Relaxed structures from a DFT study of these cases:
- MoO2Cl2 adsorbed on a full inhibitor layer of pivalic acid (bound by tBuCOOH + OH* → C5H9O2* + H2O; 2.8 per nm²) on amorphous SiO2 with 4.1 OH per nm²
- the reaction O-H* + MoO2Cl2 → O-MoO2Cl* + HCl at a full inhibitor layer of pivalic acid (bound by tBuCOOH + OH* → C5H9O2* + H2O; 2.8 per nm²) on amorphous SiO2 with 4.1 OH per nm²
- the reaction [C5H9O2]* + MoO2Cl2 → Cl* + [C5H9O2]MoO2Cl at a full inhibitor layer of pivalic acid (bound by tBuCOOH + OH* → C5H9O2* + H2O; 2.8 per nm²) on amorphous SiO2 with 4.1 OH per nm²
- MoO2Cl2 adsorbed on a full inhibitor layer of pivalic acid (bound by tBuCOOH + OH* → C5H9O2* + H2O; 2.8 per nm²), less one molecule per cell, on amorphous SiO2 with 4.1 OH per nm²
- the reaction O-H* + MoO2Cl2 → O-MoO2Cl* + HCl at a full inhibitor layer of pivalic acid (bound by tBuCOOH + OH* → C5H9O2* + H2O; 2.8 per nm²), less one molecule per cell, on amorphous SiO2 with 4.1 OH per nm²
- the reaction [C5H9O2]* + MoO2Cl2 → Cl* + [C5H9O2]MoO2Cl at a full inhibitor layer of pivalic acid (bound by tBuCOOH + OH* → C5H9O2* + H2O; 2.8 per nm²), less one molecule per cell, on amorphous SiO2 with 4.1 OH per nm²

They can include metastable forms and reference structures, such as a clean host or a free molecule. Learned potentials proposed many of the starting structures, and made any amorphous part.

A slab (C10ClH27O61Si29), relaxed in r2SCAN+rVV10 with the first 34 atoms held:
128
Lattice="12.0481 0 0 -0.1842 12.0409 0 0 0 27.5" pbc="T T F"
H 6.495 8.504 6
H 1.397 2.37 6.221
H 5.891 4.253 6.189
H 11.44 11.547 6.235
O 0.269 11.591 6.618
O 0.771 2.226 6.933
O 8.161 3.645 7.092
H 10.633 4.226 7.212
Si 6.606 3.958 7.436
Si 6.571 8.685 7.449
Si 0.771 0.764 7.654
O 7.192 10.182 7.743
H 2.94 4.14 7.884
Si 9.444 3.98 8.027
O 5.941 2.668 8.148
O 7.549 7.546 8.092
O 5.076 8.57 8.086
O 2.237 0.405 8.21
O 6.488 5.182 8.481
O 9.145 0.083 8.704
O 11.695 0.874 8.784
O 9.067 5.368 8.81
O 3.884 10.753 8.875
O 9.703 2.679 8.951
Si 7.654 6.183 8.968
Si 7.948 10.878 9
Si 3.326 0.06 9.347
Si 10.2 1.178 9.301
Si 4.285 9.267 9.312
O 8.806 9.659 9.647
O 2.968 8.441 9.835
O 6.863 11.426 10.101
O 5.329 9.28 10.562
O 2.308 11.819 10.685
Si 3.011 4.303 9.332
O 3.006 5.897 9.468
O 4.468 1.164 9.658
Si 5.358 2.516 9.664
O 4.381 3.749 9.987
O 1.802 3.603 10.158
O 7.313 6.465 10.515
Si 2.85 7.025 10.585
O 6.522 2.606 10.802
O 10.34 1.109 10.903
Si 9.195 9.481 11.214
O 1.415 6.791 11.306
O 10.667 10.046 11.483
O 11.728 3.292 11.554
O 4.143 7.03 11.579
Si 1.3 3.329 11.676
O 9.02 7.973 11.733
Si 7.093 11.49 11.704
O 9.018 3.178 11.769
Si 10.442 2.387 11.905
Si 4.985 8.39 11.92
Si 7.591 2.433 12.008
Si 7.689 7.067 11.958
Si 2.01 0.298 12.134
O 7.95 0.857 12.077
O 8.157 10.35 12.107
O 1.963 1.932 12.216
O 0.317 11.845 12.366
O 6.425 7.946 12.518
O 1.701 4.58 12.658
O 5.839 11.308 12.706
Si 1.175 6.129 12.778
Si 11.423 10.619 12.789
O 3.998 9.248 12.87
O 8.061 5.909 12.997
O 0.263 9.377 13.301
O 2.757 11.623 13.257
O 10.718 1.836 13.391
O 11.72 6.135 13.389
O 7.058 2.767 13.507
O 1.943 7.203 13.745
O 10.342 11.248 13.861
Si 3.371 10.28 13.954
H 7.841 10.099 14.194
Si 10.264 0.711 14.436
Si 1.141 8.501 14.354
Si 5.949 11.273 14.359
Si 8.552 5.755 14.531
O 9.125 4.251 14.661
Si 7.347 1.876 14.849
O 7.177 10.349 14.845
O 6.212 0.74 14.907
O 8.762 1.065 14.887
O 9.72 6.815 14.913
O 2.269 9.527 14.881
O 4.561 10.708 14.942
H 1.918 1.749 15.015
Si 11.314 6.527 14.953
H 4.98 7.416 15.335
O 7.187 6.14 15.371
O 0.061 7.892 15.387
H 9.517 3.924 15.482
H 1.687 3.42 15.575
O 11.32 0.793 15.714
H 4.531 5.774 15.806
C 1.935 2.405 15.888
O 11.821 5.43 16.004
H 11.464 4.534 16.128
C 4.721 6.781 16.183
C 11.653 1.927 16.342
H 2.952 2.403 16.288
O 10.919 2.9 16.318
Cl 7.102 2.944 16.545
H 3.797 7.161 16.624
H 1.248 11.853 16.563
C 7.135 6.223 16.723
H 6.488 8.826 16.823
C 0.973 1.903 16.988
C 5.823 6.787 17.243
C 1.372 0.49 17.414
O 8.073 5.901 17.409
C 6.129 8.234 17.668
H 2.355 0.53 17.886
H 0.757 3.88 17.885
H 5.214 8.696 18.043
H 0.665 0.074 18.134
C 1.001 2.861 18.179
H 5.168 4.935 18.182
C 5.399 5.965 18.464
H 6.883 8.252 18.456
H 2.003 2.86 18.609
H 4.503 6.406 18.905
H 0.297 2.547 18.952
H 6.19 5.947 19.212

A molecule (C5ClH9MoO4), relaxed in r2SCAN+rVV10:
20
C5ClH9MoO4
C -0.689 -0.218 1.894
C -0.523 -0.547 0.411
C -1.878 -0.628 -0.297
C 0.238 -1.879 0.245
C 0.335 0.487 -0.254
O 1.211 1.16 0.384
O 0.28 0.72 -1.508
H -1.203 0.734 2.032
H 0.275 -0.161 2.399
H -1.284 -0.999 2.368
H -2.476 -1.412 0.169
H -2.423 0.313 -0.212
H -1.759 -0.861 -1.354
H 1.215 -1.837 0.729
H -0.345 -2.673 0.715
H 0.374 -2.126 -0.808
Mo 1.885 2.15 -1.368
O 3.489 1.677 -1.21
O 1.714 3.694 -0.733
Cl 1.564 2.406 -3.604

A molecule (C5ClH9MoO4), relaxed in r2SCAN+rVV10:
20
C5ClH9MoO4
C -0.945 -0.848 1.521
C -0.16 -0.821 0.203
C -1.064 -1.297 -0.95
C 1.095 -1.685 0.291
C 0.203 0.6 -0.108
O 1.372 0.951 -0.476
O -0.655 1.544 -0.052
H -1.835 -0.223 1.462
H -0.33 -0.499 2.353
H -1.249 -1.874 1.731
H -1.363 -2.328 -0.757
H -1.961 -0.682 -1.025
H -0.536 -1.268 -1.904
H 1.756 -1.343 1.087
H 0.805 -2.715 0.503
H 1.655 -1.669 -0.644
Mo 0.799 2.988 -0.704
O 1.318 3.102 -2.297
O 2.003 3.588 0.3
Cl -0.907 4.478 -0.533
